Relaxed structures: I4/m Ti5Te4(110) on Fm-3m Cu(111)

3 cells of Ti5Te4(110) on 14 of Cu(111), with [1-1-3] along [11-2]; the film is strained by +0.0% and −4.0% in the plane and +1.6% along its normal. The learned potential PET-MAD placed the film on the substrate, for up to three pairs of terminations. DFT then relaxed up to 6 Å on each side of the interface, with the rest of the substrate held and the rest of the film rigid, and the same atoms of each slab alone.

The interface (84 Cu, 24 Te and 30 Ti atoms), relaxed in r2SCAN+rVV10:
138
Lattice="-7.5718 -4.3716 0 2.5239 -8.7432 0 0 0 38.4" pbc="T T F"
Cu -5.047 -10.205 6.942
Cu -2.523 -10.205 6.942
Cu -6.309 -8.019 6.942
Cu -3.785 -8.019 6.942
Cu -1.261 -8.019 6.942
Cu 1.262 -8.019 6.942
Cu -5.047 -5.834 6.942
Cu -2.523 -5.834 6.942
Cu 0.001 -5.834 6.942
Cu -6.309 -3.648 6.942
Cu -3.785 -3.648 6.942
Cu -1.261 -3.648 6.942
Cu -2.523 -1.462 6.942
Cu 0.001 -1.462 6.942
Cu -5.048 -11.663 8.97
Cu -3.786 -9.477 8.97
Cu -1.262 -9.477 8.97
Cu -5.048 -7.291 8.97
Cu -2.524 -7.291 8.97
Cu 0 -7.291 8.97
Cu -6.31 -5.106 8.97
Cu -3.786 -5.105 8.97
Cu -1.262 -5.105 8.97
Cu 1.262 -5.106 8.97
Cu -5.048 -2.92 8.97
Cu -2.524 -2.92 8.97
Cu 0 -2.92 8.97
Cu -1.262 -0.734 8.97
Cu -3.781 -10.927 11.002
Cu -5.043 -8.741 11.002
Cu -2.519 -8.741 11.002
Cu 0.005 -8.741 11.002
Cu -6.305 -6.555 11.002
Cu -3.781 -6.555 11.002
Cu -1.257 -6.555 11.002
Cu 1.267 -6.555 11.002
Cu -7.567 -4.369 11.002
Cu -5.043 -4.369 11.002
Cu -2.519 -4.369 11.002
Cu 0.005 -4.369 11.002
Cu -3.781 -2.184 11.002
Cu -1.257 -2.184 11.002
Cu -0.005 -10.198 13.049
Cu -3.789 -8.019 13.045
Cu 1.259 -8.02 13.043
Cu -5.054 -5.839 13.046
Cu -2.521 -5.836 13.044
Cu -6.302 -3.65 13.047
Cu -5.052 -10.196 13.056
Cu -2.526 -10.204 13.073
Cu -6.318 -8.011 13.054
Cu -1.268 -8.035 13.057
Cu -0.002 -5.84 13.052
Cu -3.791 -3.643 13.058
Cu -1.265 -3.648 13.07
Cu -0.004 -1.472 13.053
Cu -5.035 -11.657 15.054
Cu -3.8 -9.476 15.112
Cu -1.253 -9.494 15.137
Cu -5.043 -7.291 15.088
Cu -2.524 -7.295 15.096
Cu -0.017 -7.304 15.086
Cu -6.315 -5.114 15.094
Cu -3.792 -5.107 15.06
Cu -1.251 -5.116 15.104
Cu 1.243 -5.077 15.086
Cu -5.052 -2.917 15.129
Cu -2.538 -2.896 15.09
Cu -0.018 -2.936 15.143
Cu -1.258 -0.725 15.089
Cu 1.267 -6.543 17.017
Cu -2.53 -4.354 17.049
Cu -5.016 -13.071 17.118
Cu -5.097 -8.76 17.137
Cu -2.538 -8.79 17.114
Cu 0.003 -8.733 17.144
Cu -6.334 -6.581 17.105
Cu -3.77 -6.557 17.104
Cu -5.041 -4.389 17.142
Cu -1.295 -2.193 17.141
Cu -3.809 -10.923 17.207
Cu -1.257 -6.537 17.199
Cu -3.824 -2.239 17.249
Cu -0.038 -4.403 17.323
Ti 0.651 -6.615 19.439
Ti -2.641 -5.168 19.441
Te 1.558 -9.296 19.459
Te -1.796 -7.834 19.465
Te -5.119 -6.341 19.453
Ti -6.079 -3.709 19.497
Te -4.504 -9.963 20.166
Te -0.261 -4.129 20.187
Te -3.655 -2.681 20.184
Ti -0.349 -9.126 21.448
Ti -3.711 -7.671 21.444
Ti 0.521 -1.826 21.43
Ti 2.175 -7.771 21.827
Ti -1.183 -6.321 21.829
Ti -4.54 -4.864 21.843
Ti -2.893 -10.855 22.24
Ti -2.039 -3.576 22.242
Ti 1.329 -5.032 22.255
Te -2.088 -8.528 23.48
Te -5.449 -7.07 23.478
Te -1.237 -1.243 23.466
Ti 0.328 -7.467 24.125
Ti -3.037 -6.01 24.125
Ti -6.402 -4.553 24.125
Te -4.786 -10.688 24.272
Te -0.579 -4.859 24.272
Te -3.944 -3.402 24.272
Te -0.097 -8.526 26.647
Te -3.462 -7.068 26.647
Te -6.827 -5.611 26.647
Ti -5.212 -11.747 26.8
Ti -1.006 -5.918 26.8
Ti -4.371 -4.461 26.8
Te -2.791 -10.663 27.46
Te -6.157 -9.206 27.46
Te -1.95 -3.377 27.46
Ti -2.002 -8.337 28.674
Ti -5.367 -6.88 28.674
Ti -1.161 -1.051 28.674
Ti 0.511 -7.035 29.047
Ti -2.854 -5.578 29.047
Ti -6.219 -4.121 29.047
Ti -4.544 -10.112 29.537
Ti -0.338 -4.283 29.537
Ti -3.703 -2.826 29.537
Te -0.401 -9.248 30.766
Te -3.766 -7.791 30.766
Te 0.44 -1.962 30.766
Ti 2.041 -8.133 31.059
Ti -1.324 -6.676 31.059
Ti -4.689 -5.218 31.059
Te -3.099 -11.424 31.568
Te 1.108 -5.596 31.568
Te -2.258 -4.138 31.568

The strained slab of I4/m Ti5Te4(110) alone (24 Te and 30 Ti atoms), relaxed in r2SCAN+rVV10:
54
Lattice="-7.5718 -4.3716 0 2.5239 -8.7432 0 0 0 25.6" pbc="T T F"
Te 1.573 -9.22 6.711
Te -1.791 -7.764 6.712
Te -5.156 -6.306 6.711
Ti 0.637 -6.682 7.238
Ti -2.726 -5.227 7.239
Ti -6.092 -3.769 7.239
Te -4.499 -9.956 7.481
Te -0.292 -4.126 7.482
Te -3.657 -2.671 7.481
Ti -0.367 -9.141 8.721
Ti -3.734 -7.683 8.721
Ti 0.473 -1.853 8.721
Ti 2.164 -7.787 9.216
Ti -1.201 -6.331 9.216
Ti -4.566 -4.873 9.216
Ti -2.892 -10.846 9.572
Ti 1.315 -5.017 9.572
Ti -2.051 -3.559 9.572
Te -2.105 -8.537 10.785
Te -5.47 -7.079 10.785
Te -1.263 -1.25 10.786
Ti 0.308 -7.468 11.464
Ti -3.057 -6.011 11.464
Ti -6.422 -4.554 11.464
Te -4.806 -10.689 11.611
Te -0.599 -4.86 11.611
Te -3.964 -3.403 11.611
Te -0.117 -8.527 13.985
Te -3.482 -7.069 13.985
Te -6.847 -5.612 13.985
Ti -5.232 -11.748 14.139
Ti -1.026 -5.919 14.139
Ti -4.391 -4.462 14.139
Te -2.811 -10.664 14.799
Te 1.395 -4.836 14.799
Te -1.97 -3.378 14.799
Ti -2.022 -8.338 16.013
Ti -5.387 -6.881 16.013
Ti -1.181 -1.052 16.013
Ti 0.491 -7.036 16.386
Ti -2.874 -5.579 16.386
Ti -6.239 -4.122 16.386
Ti -4.564 -10.113 16.876
Ti -0.358 -4.284 16.876
Ti -3.723 -2.827 16.876
Te -0.421 -9.249 18.105
Te -3.786 -7.792 18.105
Te 0.42 -1.963 18.105
Ti 2.021 -8.134 18.397
Ti -1.344 -6.677 18.397
Ti -4.709 -5.22 18.397
Te -3.119 -11.425 18.907
Te 1.087 -5.597 18.907
Te -2.278 -4.139 18.907
